Relaxed structures from a DFT study of an O vacancy holding one H in amorphous In-Ga-Zn oxide (In:Ga:Zn = 2:1:3)

They can include metastable forms and reference structures, such as a clean host or a free molecule. Learned potentials proposed many of the starting structures, and made any amorphous part.

A periodic cell (Ga12HIn24O89Zn36, charge +1), relaxed in HSE06:
162
Lattice="12.5641 0 0 0 12.5641 0 0 0 12.5641" pbc="T T T"
Zn 5.234 6.947 0.011
Zn 7.768 8.525 0.088
O 2.808 2.048 0.283
In 8.374 5.09 0.299
O 8.715 10.2 0.267
O 3.794 4.939 0.425
O 0.917 6.931 0.433
Zn 4.27 9.819 0.509
O 10.462 5.763 0.575
O 3.952 11.878 0.637
O 6.002 2.32 0.708
In 0.34 8.892 0.701
O 0.641 0.397 0.858
Ga 0.897 2.216 0.897
Zn 2.651 6.398 0.94
O 6.429 5.837 0.954
O 3.913 7.955 1.002
Zn 1.944 11.585 1.049
O 11.421 2.594 1.096
Ga 11.636 12.299 1.524
In 5.319 4.106 1.565
O 9.828 0.296 1.733
O 11.732 10.445 1.689
O 7.17 8.459 1.904
O 7.024 11.812 1.887
Zn 8.892 11.158 1.964
Zn 6.7 1.167 2.055
Ga 10.548 6.173 2.343
O 11.37 7.853 2.366
Zn 4.148 12.028 2.559
O 8.852 5.593 2.717
O 1.528 8.812 2.69
Zn 6.583 10.042 2.743
O 4.592 10.074 2.713
O 1.111 2.712 2.789
Zn 11.749 3.41 2.844
O 2.407 6.082 2.882
In 6.99 6.722 2.962
O 2.216 11.882 3.008
In 3.635 8.071 3.093
Ga 10.984 9.482 3.101
O 6.615 4.415 3.231
O 11.915 5.31 3.209
In 0.611 6.975 3.238
O 7.915 1.976 3.343
O 11.826 0.283 3.435
Zn 2.199 4.241 3.431
O 5.265 0.679 3.497
Zn 9.888 1.289 3.46
O 4.08 3.566 3.451
O 9.271 9.961 3.494
Ga 8.393 3.877 3.615
O 5.03 6.722 3.634
O 10.174 3.177 3.979
In 1.131 0.864 4.128
In 1.541 10.206 4.238
Ga 4.515 2.061 4.448
Zn 5.114 4.991 4.384
O 11.923 10.015 4.598
In 7.26 0.296 4.67
Zn 4.742 10.438 4.681
O 6.691 10.756 4.664
O 7.28 7.722 4.858
O 9.341 0.152 4.956
Ga 8.576 9.015 4.978
O 3.27 9.111 4.955
Zn 11.101 11.824 5.039
O 10.015 7.734 5.065
O 2.888 1.597 5.234
O 8.3 4.821 5.314
O 0.404 7.35 5.261
O 1.749 4.833 5.413
O 5.996 2.16 5.567
O 1.315 11.726 5.566
O 0.01 2.292 5.857
Zn 10.739 3.235 5.896
Ga 9.44 6.193 5.909
Zn 11.603 8.537 5.931
Ga 0.234 5.73 6.048
Zn 1.782 2.99 6.211
O 5.378 5.26 6.258
O 11.014 5.223 6.377
In 7.209 3.617 6.546
O 4.452 11.186 6.454
Zn 2.984 0.003 6.618
Zn 3.404 5.417 6.606
O 8.534 9.873 6.613
In 6.495 7.006 6.734
O 7.358 0.03 6.78
O 11.258 12.297 6.935
Zn 9.354 0.516 7.012
O 9.185 2.651 7.01
In 6.618 10.654 7.014
In 3.659 9.309 7.148
O 8.495 6.875 7.324
Zn 5.979 1.128 7.363
O 5.649 8.784 7.365
O 1.625 9.268 7.373
Zn 12.375 1.293 7.539
In 0.307 10.991 7.497
O 2.896 3.812 7.594
O 11.455 9.325 7.652
O 3.283 7.007 7.819
O 1.509 0.18 7.851
O 0.51 6.166 7.861
O 4.254 0.799 8.05
O 6.247 2.901 8.21
Ga 1.536 7.635 8.224
In 9.436 9.229 8.361
O 12.135 3.685 8.677
In 11.138 5.548 8.819
O 6.276 6.013 8.835
In 4.075 2.642 8.914
Zn 1.42 4.286 8.866
O 9.292 0.73 9.024
In 9.406 2.756 9.189
O 9.153 4.814 9.154
O 6.405 11.258 9.154
O 3.839 10.021 9.288
O 10.353 7.51 9.377
O 7.68 8.687 9.415
Zn 4.518 11.99 9.43
O 12.209 1.089 9.513
In 8.219 6.698 9.539
Zn 6.503 4.26 9.582
In 4.197 6.136 9.586
Zn 1.547 0.7 9.692
Zn 11.896 8.945 9.744
O 0.202 10.771 9.652
O 9.72 10.732 9.839
Zn 8.132 11.977 9.807
O 2.233 2.553 9.924
O 1.211 8.152 9.962
In 5.787 9.275 9.959
Zn 11.126 12.157 9.952
O 4.646 4.143 10.264
O 2.275 5.445 10.253
Zn 12.316 2.763 10.427
In 2.052 10.166 10.423
O 7.53 2.984 10.655
O 2.812 12.194 10.66
O 4.993 1.147 10.807
O 11.747 5.661 10.821
O 4.875 7.572 10.821
O 10.382 2.843 11.089
Zn 0.883 6.522 11.116
H 8.032 3.462 11.365
Ga 6.516 1.714 11.614
In 2.808 3.78 11.573
Zn 10.522 7.078 11.577
O 7.831 0.417 11.706
O 8.455 6.97 11.681
O 11.439 8.821 11.728
Zn 10.266 10.388 11.773
Ga 3.624 0.66 11.991
O 5.945 9.873 11.997
O 10.969 12.224 12.006
O 0.707 3.488 12.072
Zn 11.414 4.27 12.335
In 9.895 1.374 12.452
O 1.952 10 12.498
Zn 7.087 11.326 12.51

A periodic cell (Ga12HIn24O89Zn36, charge +1), relaxed in r2SCAN:
162
Lattice="12.5641 0 0 0 12.5641 0 0 0 12.5641" pbc="T T T"
O 8.564 10.183 0.098
In 8.325 4.715 0.17
Zn 5.493 7.102 0.177
O 2.944 2.03 0.315
Zn 3.981 9.81 0.334
O 3.635 4.833 0.546
O 0.898 6.926 0.451
O 10.396 5.643 0.598
In 0.28 8.889 0.723
O 5.889 2.291 0.785
O 6.488 5.556 0.793
O 3.86 11.881 0.765
O 0.59 0.441 0.874
Zn 2.67 6.42 0.904
Ga 1.213 2.15 0.987
O 3.903 7.962 0.957
Zn 1.885 11.599 1.122
O 11.004 2.749 1.228
O 6.969 8.18 1.303
H 10.103 3.099 1.406
Ga 11.587 12.282 1.519
O 9.776 0.244 1.675
In 5.229 4.121 1.671
O 11.682 10.436 1.689
O 6.887 11.705 1.712
Zn 6.353 9.84 1.935
Zn 8.771 11.132 1.853
Zn 6.567 1.04 2.038
Ga 10.528 6.149 2.347
O 11.347 7.848 2.343
O 1.552 8.824 2.686
O 4.625 9.994 2.75
Zn 4.134 11.945 2.693
O 1.13 2.714 2.807
O 2.41 6.11 2.904
In 7.107 6.728 2.885
Zn 11.824 3.392 2.981
Ga 8.421 3.702 2.999
O 8.926 5.724 3.066
In 3.692 7.968 3.087
Ga 10.892 9.464 3.111
O 2.186 11.85 3.066
O 11.936 5.301 3.207
O 5.086 6.451 3.163
In 0.601 6.996 3.22
O 7.891 1.77 3.258
O 6.69 4.294 3.282
O 9.145 9.922 3.328
O 11.808 0.323 3.416
Zn 9.875 1.215 3.457
O 4.088 3.556 3.538
Zn 2.248 4.282 3.476
O 5.269 0.614 3.623
O 10.095 3.159 3.93
In 1.118 0.825 4.223
In 1.581 10.121 4.312
Zn 5.277 4.983 4.439
Ga 4.552 2.062 4.542
O 11.887 10.048 4.565
In 7.285 0.254 4.709
O 7.063 7.918 4.736
Zn 4.958 10.233 4.668
O 6.83 10.715 4.788
Ga 8.327 9.282 4.939
O 9.376 0.084 4.97
O 3.372 8.978 4.968
O 9.869 7.945 5.069
Zn 11.127 11.82 5.058
O 0.326 7.434 5.243
O 2.909 1.571 5.299
O 1.651 4.855 5.421
O 1.341 11.673 5.62
O 6.006 2.28 5.687
O 7.889 5.355 5.729
O 0.047 2.272 5.781
Zn 10.823 3.26 5.812
Zn 11.497 8.624 5.929
Ga 0.149 5.802 6.012
Ga 9.39 6.405 5.953
Zn 1.793 2.998 6.222
O 5.035 5.588 6.166
O 10.923 5.297 6.318
O 4.479 11.117 6.41
In 7.581 3.509 6.452
Zn 3.207 5.522 6.592
Zn 3.048 12.516 6.647
In 6.526 6.958 6.67
O 8.54 9.997 6.682
O 7.401 0.118 6.833
O 9.399 2.576 6.928
Zn 9.417 0.505 7.036
O 11.314 12.361 6.95
In 6.601 10.735 7.068
In 3.711 9.23 7.165
O 1.634 9.306 7.337
O 8.547 7.268 7.448
Zn 6.1 1.29 7.491
In 0.329 11.026 7.517
Zn 12.392 1.396 7.585
O 2.869 3.824 7.609
O 5.747 8.766 7.562
O 11.461 9.332 7.687
O 0.481 6.19 7.839
O 1.569 0.261 7.877
O 3.212 7.073 7.899
O 4.365 0.795 8.061
Ga 1.456 7.701 8.221
O 6.934 2.845 8.345
In 9.396 9.137 8.367
O 12.201 3.634 8.604
In 11.153 5.493 8.786
O 6.259 5.974 8.768
Zn 1.409 4.333 8.876
O 9.177 4.807 8.943
In 3.903 2.551 8.961
O 9.312 0.748 9.087
O 6.42 11.242 9.185
In 9.058 2.776 9.3
O 3.812 10.029 9.258
O 10.413 7.46 9.445
O 12.206 1.062 9.545
In 8.192 6.612 9.495
Zn 4.563 11.978 9.49
Zn 6.457 4.24 9.618
In 4.207 6.151 9.6
O 0.192 10.792 9.672
Zn 8.132 11.961 9.737
Zn 1.503 0.64 9.775
Zn 11.848 8.951 9.763
O 9.712 10.711 9.793
In 5.746 9.221 9.929
Zn 11.088 12.144 9.893
O 2.112 2.545 10.004
O 1.17 8.173 9.984
O 7.766 8.646 9.986
O 4.589 4.085 10.179
O 2.264 5.452 10.282
Zn 12.21 2.757 10.406
In 2.047 10.179 10.405
O 2.869 12.206 10.688
O 5.04 1.2 10.825
O 11.814 5.547 10.816
O 4.964 7.51 10.903
O 7.513 3.389 11.032
O 10.318 2.857 11.117
Zn 0.884 6.553 11.126
O 7.778 0.53 11.645
In 2.765 3.787 11.592
O 8.52 6.556 11.585
Zn 10.535 6.944 11.556
Ga 6.522 1.951 11.651
Zn 10.23 10.36 11.743
O 11.361 8.76 11.755
O 5.591 10.161 11.852
Ga 3.747 0.613 12.046
O 10.969 12.167 11.972
Zn 7.975 8.408 12.104
O 0.656 3.352 12.241
In 9.745 1.236 12.306
Zn 6.975 11.388 12.278
Zn 11.497 4.275 12.363
O 1.908 10.027 12.504

A periodic cell (Ga12HIn24O89Zn36, charge +1), relaxed in HSE06:
162
Lattice="12.5641 0 0 0 12.5641 0 0 0 12.5641" pbc="T T T"
O 8.571 10.177 0.101
In 8.311 4.717 0.181
Zn 5.486 7.115 0.193
O 2.929 2.021 0.295
Zn 3.986 9.813 0.332
O 0.915 6.948 0.448
O 3.618 4.809 0.557
O 10.388 5.638 0.594
In 0.287 8.894 0.717
O 5.891 2.29 0.794
O 6.473 5.554 0.781
O 3.857 11.888 0.769
O 0.583 0.44 0.879
Zn 2.678 6.417 0.921
Ga 1.207 2.149 0.977
O 3.899 7.971 0.974
Zn 1.888 11.605 1.117
O 10.998 2.744 1.21
O 6.968 8.185 1.322
H 10.108 3.105 1.386
Ga 11.601 12.285 1.557
O 9.797 0.241 1.675
In 5.234 4.122 1.663
O 11.686 10.437 1.688
O 6.908 11.699 1.744
Zn 8.798 11.123 1.846
Zn 6.371 9.837 2.005
Zn 6.567 1.047 2.052
Ga 10.523 6.15 2.336
O 11.346 7.845 2.346
O 1.542 8.825 2.693
Zn 4.135 11.949 2.695
O 1.129 2.713 2.793
O 4.625 9.997 2.771
O 2.402 6.126 2.913
In 7.105 6.727 2.89
Zn 11.823 3.401 2.953
Ga 8.417 3.703 2.955
O 8.92 5.739 3.051
In 3.687 7.969 3.096
Ga 10.899 9.459 3.107
O 2.186 11.855 3.068
O 11.94 5.307 3.174
O 5.091 6.47 3.163
In 0.594 7.001 3.222
O 7.878 1.753 3.292
O 6.692 4.297 3.267
O 9.154 9.912 3.336
O 11.823 0.326 3.428
Zn 9.868 1.221 3.463
O 4.091 3.558 3.529
Zn 2.254 4.287 3.463
O 5.274 0.612 3.65
O 10.092 3.163 3.901
In 1.128 0.821 4.223
In 1.585 10.127 4.3
Zn 5.281 4.989 4.432
Ga 4.555 2.073 4.543
O 11.894 10.038 4.555
In 7.31 0.179 4.666
O 7.08 7.898 4.743
Zn 4.949 10.212 4.69
O 6.83 10.677 4.78
O 9.386 0.061 4.959
O 3.356 8.977 4.97
Ga 8.339 9.257 4.951
O 9.866 7.94 5.099
Zn 11.143 11.811 5.059
O 0.319 7.422 5.235
O 2.903 1.573 5.286
O 1.643 4.862 5.422
O 1.33 11.664 5.607
O 5.935 2.389 5.729
O 0.044 2.266 5.787
Zn 10.817 3.273 5.792
O 7.891 5.348 5.754
Zn 11.506 8.623 5.926
Ga 0.149 5.808 6.025
Ga 9.384 6.399 5.973
O 5.023 5.641 6.143
Zn 1.788 3.01 6.202
O 10.926 5.301 6.311
In 7.587 3.501 6.441
O 4.477 11.107 6.421
Zn 3.211 5.528 6.603
Zn 3.054 12.517 6.643
In 6.526 6.96 6.676
O 8.521 9.983 6.695
O 7.362 0.12 6.772
O 9.396 2.577 6.899
Zn 9.406 0.513 7.015
O 11.313 12.327 6.951
In 6.598 10.732 7.069
In 3.711 9.231 7.179
O 1.646 9.3 7.348
Zn 6.091 1.314 7.457
O 8.537 7.262 7.462
O 5.737 8.768 7.548
In 0.334 11.007 7.516
Zn 12.4 1.346 7.555
O 2.85 3.83 7.606
O 11.461 9.328 7.688
O 0.471 6.211 7.843
O 1.575 0.227 7.869
O 3.215 7.068 7.929
O 4.37 0.815 8.074
Ga 1.467 7.701 8.236
O 6.964 2.842 8.338
In 9.397 9.129 8.365
O 12.205 3.675 8.629
In 11.153 5.504 8.811
O 6.262 5.971 8.784
In 3.878 2.565 8.94
Zn 1.413 4.357 8.887
O 9.189 4.807 8.969
O 9.29 0.76 9.058
O 6.43 11.239 9.169
In 9.048 2.779 9.302
O 3.815 10.028 9.269
O 10.405 7.465 9.442
O 12.21 1.061 9.513
In 8.188 6.61 9.502
Zn 4.58 11.989 9.499
Zn 6.45 4.22 9.609
In 4.22 6.153 9.617
O 0.208 10.791 9.662
Zn 8.144 11.959 9.737
Zn 1.509 0.641 9.758
Zn 11.85 8.955 9.766
O 9.715 10.702 9.78
In 5.746 9.227 9.935
Zn 11.093 12.146 9.884
O 2.119 2.544 10.003
O 1.172 8.185 9.988
O 7.753 8.638 9.986
O 4.579 4.077 10.155
O 2.281 5.456 10.301
Zn 12.194 2.746 10.385
In 2.051 10.187 10.402
O 2.868 12.207 10.688
O 5.06 1.174 10.85
O 11.818 5.57 10.824
O 4.971 7.516 10.905
O 7.504 3.385 11.039
O 10.31 2.833 11.108
Zn 0.893 6.563 11.129
In 2.759 3.781 11.591
O 8.516 6.554 11.586
Zn 10.531 6.948 11.562
O 7.792 0.528 11.666
Ga 6.532 1.942 11.665
Zn 10.23 10.366 11.736
O 11.365 8.766 11.761
O 5.584 10.178 11.838
O 10.959 12.173 11.946
Ga 3.747 0.609 12.041
Zn 7.966 8.405 12.112
O 0.652 3.346 12.231
In 9.756 1.229 12.309
Zn 11.492 4.277 12.348
Zn 6.977 11.38 12.311
O 1.905 10.032 12.494

A periodic cell (Ga12HIn24O89Zn36, charge +1), relaxed in r2SCAN:
162
Lattice="12.5641 0 0 0 12.5641 0 0 0 12.5641" pbc="T T T"
Zn 7.737 8.543 0.015
O 8.654 10.237 0.209
O 2.796 2.09 0.275
O 3.856 5.028 0.279
O 0.862 6.929 0.4
Zn 4.258 9.756 0.561
In 0.359 8.923 0.706
O 4.025 11.91 0.731
O 9.942 5.136 0.762
O 6.564 5.703 0.803
Zn 2.614 6.398 0.842
O 0.698 0.344 0.875
Ga 0.904 2.19 0.896
O 5.927 2.361 0.881
O 3.955 7.871 0.959
O 11.453 2.455 1.111
Zn 2.033 11.578 1.094
Ga 11.689 12.252 1.558
In 5.216 4.253 1.716
O 11.675 10.39 1.679
O 9.861 0.237 1.756
O 7.157 8.343 1.807
Zn 8.878 11.143 1.919
O 6.977 11.782 1.933
Zn 6.536 1.134 2.163
O 11.287 7.792 2.232
Ga 10.441 6.085 2.259
O 1.543 8.753 2.643
Zn 6.594 9.926 2.623
O 4.617 9.953 2.708
Zn 4.202 11.938 2.68
O 1.119 2.67 2.793
Zn 11.738 3.33 2.831
O 2.387 6.026 2.802
O 11.926 5.235 2.932
In 7.102 6.6 2.9
O 2.263 11.801 3.05
O 6.884 4.291 3.086
O 5.085 6.173 3.102
In 0.566 6.924 3.111
In 3.768 7.78 3.098
Ga 10.92 9.383 3.119
O 4.093 3.477 3.402
Zn 2.25 4.194 3.398
O 9.087 6.063 3.443
O 9.228 9.985 3.445
O 11.867 0.215 3.458
Zn 9.989 1.139 3.52
O 7.887 1.693 3.466
O 5.292 0.56 3.733
Ga 8.31 3.477 3.888
O 10.162 3.051 3.981
In 1.17 0.812 4.147
In 1.596 10.072 4.257
Ga 4.488 2.039 4.518
Zn 5.553 4.611 4.606
O 11.945 9.984 4.557
O 6.79 10.516 4.617
In 7.382 12.549 4.619
Zn 4.819 10.237 4.676
O 7.181 7.758 4.781
O 3.364 8.893 4.923
Ga 8.39 9.181 4.982
O 9.441 0.037 5.055
O 0.31 7.391 5.137
Zn 11.188 11.737 5.106
O 9.923 8.029 5.238
O 2.853 1.573 5.269
O 8.18 4.614 5.332
O 1.61 4.854 5.33
Ga 9.335 6.253 5.383
O 1.398 11.642 5.585
O 5.678 2.8 5.667
O 0.043 2.254 5.807
Zn 10.86 3.235 5.882
O 4.939 5.847 5.876
Ga 0.111 5.786 5.953
Zn 11.608 8.606 5.997
O 10.905 5.26 6.131
Zn 1.764 3.026 6.167
Zn 3.18 5.577 6.391
O 4.462 11.136 6.375
Zn 3.112 0.013 6.625
In 6.385 7.075 6.638
O 7.262 0.189 6.7
O 8.412 9.964 6.696
Zn 9.396 0.589 7.039
O 11.333 12.323 6.982
O 8.387 6.473 7.089
In 3.654 9.252 7.15
Zn 6.199 1.705 7.194
O 9.558 2.645 7.205
In 6.533 10.822 7.166
In 8.058 4.283 7.302
O 1.596 9.295 7.269
O 2.835 3.93 7.525
O 5.663 8.856 7.461
In 0.438 11.1 7.487
Zn 12.391 1.387 7.554
O 11.51 9.399 7.749
O 1.648 0.353 7.84
O 0.388 6.255 7.779
O 3.161 7.079 7.801
O 4.542 0.887 7.972
Ga 1.431 7.707 8.201
In 9.442 9.265 8.343
O 7.039 2.908 8.506
O 6.199 5.863 8.501
O 12.177 3.768 8.665
In 3.831 2.579 8.795
Zn 1.398 4.422 8.799
In 11.091 5.551 8.778
O 9.277 0.62 9.078
O 9.13 4.769 9.151
O 10.185 7.432 9.226
O 3.86 10.079 9.246
O 6.424 11.287 9.276
In 4.201 6.09 9.398
In 8.05 6.684 9.448
O 7.657 8.687 9.382
O 12.198 1.123 9.493
In 9.151 2.628 9.461
Zn 4.65 12.174 9.51
Zn 11.971 9.224 9.728
O 0.391 10.964 9.65
Zn 1.489 0.602 9.762
O 2.102 2.553 9.926
Zn 6.441 4.183 9.868
In 5.742 9.263 9.944
O 9.782 10.686 9.877
Zn 8.144 11.911 9.937
Zn 11.06 12.228 9.904
O 1.173 8.218 9.952
O 4.54 4.051 10.081
O 2.245 5.497 10.218
Zn 12.352 2.806 10.391
In 2.174 10.203 10.461
O 4.949 7.46 10.717
O 2.932 12.269 10.682
H 6.937 5.535 10.774
O 5.113 1.186 10.929
O 11.628 5.73 10.895
O 10.425 2.84 11.136
Zn 0.835 6.557 11.071
O 7.685 3.216 11.24
Zn 10.5 7.275 11.29
In 2.78 3.802 11.531
O 8.608 7.088 11.627
O 11.499 8.907 11.639
O 7.871 0.451 11.791
Ga 6.596 1.836 11.806
Zn 10.28 10.421 11.835
O 5.91 9.87 12.001
O 11.03 12.212 11.975
Ga 3.717 0.705 12.081
O 0.678 3.538 12.105
In 8.167 5.081 12.253
Zn 11.397 4.263 12.361
In 9.94 1.327 12.482
Zn 5.216 6.793 12.496
O 2.048 9.991 12.528
Zn 7.001 11.37 12.518

A periodic cell (Ga12HIn24O89Zn36, charge +1), relaxed in HSE06:
162
Lattice="12.5641 0 0 0 12.5641 0 0 0 12.5641" pbc="T T T"
Zn 7.766 8.545 0.047
O 8.667 10.242 0.207
O 2.78 2.075 0.257
O 3.835 5.008 0.302
O 0.872 6.957 0.4
Zn 4.269 9.758 0.581
O 9.914 5.138 0.749
In 0.359 8.935 0.701
O 4.004 11.916 0.735
O 6.56 5.693 0.799
O 0.667 0.343 0.885
Ga 0.895 2.188 0.895
O 5.953 2.37 0.892
Zn 2.61 6.401 0.868
O 3.945 7.878 0.991
O 11.451 2.46 1.105
Zn 2.022 11.589 1.081
Ga 11.712 12.247 1.649
In 5.227 4.253 1.716
O 11.673 10.391 1.69
O 9.896 0.226 1.755
O 7.15 8.338 1.82
Zn 8.899 11.135 1.922
O 7.003 11.777 1.946
Zn 6.537 1.126 2.173
Ga 10.428 6.083 2.242
O 11.271 7.789 2.232
O 1.507 8.761 2.643
Zn 6.592 9.928 2.636
O 4.619 9.96 2.726
Zn 4.179 11.929 2.684
O 1.119 2.664 2.791
Zn 11.741 3.338 2.822
O 2.372 6.044 2.822
O 11.926 5.243 2.882
In 7.098 6.602 2.908
O 2.239 11.802 3.047
O 6.887 4.291 3.084
O 5.089 6.178 3.095
In 0.549 6.932 3.107
In 3.765 7.769 3.116
Ga 10.92 9.372 3.125
O 4.093 3.475 3.385
Zn 2.251 4.2 3.395
O 9.082 6.077 3.432
O 11.872 0.221 3.5
Zn 9.97 1.13 3.53
O 7.881 1.678 3.487
O 9.23 9.97 3.452
O 5.283 0.553 3.722
Ga 8.305 3.464 3.879
O 10.158 3.041 3.957
In 1.177 0.806 4.161
In 1.591 10.072 4.247
Ga 4.485 2.035 4.495
Zn 5.555 4.595 4.607
O 11.94 9.976 4.558
O 6.795 10.512 4.624
In 7.375 12.534 4.629
Zn 4.829 10.207 4.703
O 7.192 7.74 4.791
O 3.349 8.89 4.911
Ga 8.39 9.168 4.992
O 9.43 0.026 5.062
O 0.295 7.381 5.125
Zn 11.178 11.722 5.125
O 2.856 1.569 5.255
O 8.195 4.593 5.318
O 1.605 4.857 5.34
O 9.914 8.02 5.262
Ga 9.329 6.248 5.367
O 5.667 2.787 5.643
O 1.391 11.629 5.575
O 0.052 2.246 5.807
Zn 10.874 3.238 5.854
O 4.936 5.841 5.864
Ga 0.107 5.788 5.958
Zn 11.605 8.6 5.999
O 10.907 5.252 6.086
Zn 1.77 3.03 6.153
Zn 3.186 5.575 6.413
O 4.46 11.129 6.391
Zn 3.129 0.017 6.625
In 6.377 7.052 6.639
O 7.24 0.173 6.694
O 8.414 9.957 6.703
Zn 9.391 0.593 7.037
O 11.339 12.293 6.997
O 8.368 6.433 7.079
Zn 6.2 1.714 7.18
O 9.601 2.635 7.205
In 3.657 9.249 7.164
In 6.536 10.803 7.174
In 8.147 4.262 7.282
O 1.609 9.29 7.269
O 5.658 8.852 7.388
Zn 12.401 1.354 7.534
O 2.821 3.924 7.529
In 0.457 11.088 7.481
O 1.658 0.338 7.824
O 0.365 6.278 7.775
O 3.154 7.07 7.824
O 11.514 9.389 7.761
O 4.548 0.924 7.989
Ga 1.428 7.709 8.203
In 9.441 9.258 8.343
O 7.068 2.934 8.461
O 6.163 5.908 8.521
O 12.186 3.808 8.692
In 3.815 2.6 8.8
Zn 1.408 4.437 8.814
In 11.099 5.562 8.822
O 9.255 0.641 9.072
O 9.146 4.764 9.148
O 10.15 7.419 9.215
O 7.633 8.676 9.344
O 3.875 10.029 9.257
O 6.424 11.278 9.272
In 4.196 6.114 9.432
In 8.038 6.682 9.433
O 12.21 1.128 9.47
In 9.135 2.636 9.479
Zn 4.685 12.206 9.521
O 0.444 10.97 9.631
Zn 1.497 0.587 9.745
Zn 11.994 9.262 9.735
Zn 6.433 4.194 9.816
O 9.77 10.685 9.848
O 2.11 2.549 9.937
O 1.176 8.224 9.948
Zn 8.144 11.92 9.938
Zn 11.031 12.259 9.866
In 5.752 9.263 9.976
O 4.535 4.061 10.073
O 2.251 5.5 10.24
Zn 12.346 2.799 10.382
In 2.199 10.199 10.458
O 4.947 7.47 10.748
O 2.958 12.263 10.666
H 6.96 5.561 10.751
O 11.624 5.755 10.913
O 5.133 1.18 10.957
O 10.415 2.828 11.137
Zn 0.836 6.574 11.077
O 7.661 3.239 11.216
Zn 10.487 7.3 11.281
In 2.771 3.798 11.54
O 8.602 7.1 11.624
O 11.501 8.922 11.635
O 7.884 0.467 11.801
Ga 6.612 1.849 11.818
Zn 10.281 10.443 11.814
O 11.019 12.223 11.897
O 5.907 9.894 12.008
Ga 3.72 0.701 12.073
O 0.672 3.53 12.103
In 8.15 5.098 12.236
Zn 11.382 4.26 12.357
In 9.985 1.31 12.484
Zn 5.197 6.792 12.526
O 2.031 10 12.514
Zn 7.018 11.379 12.536
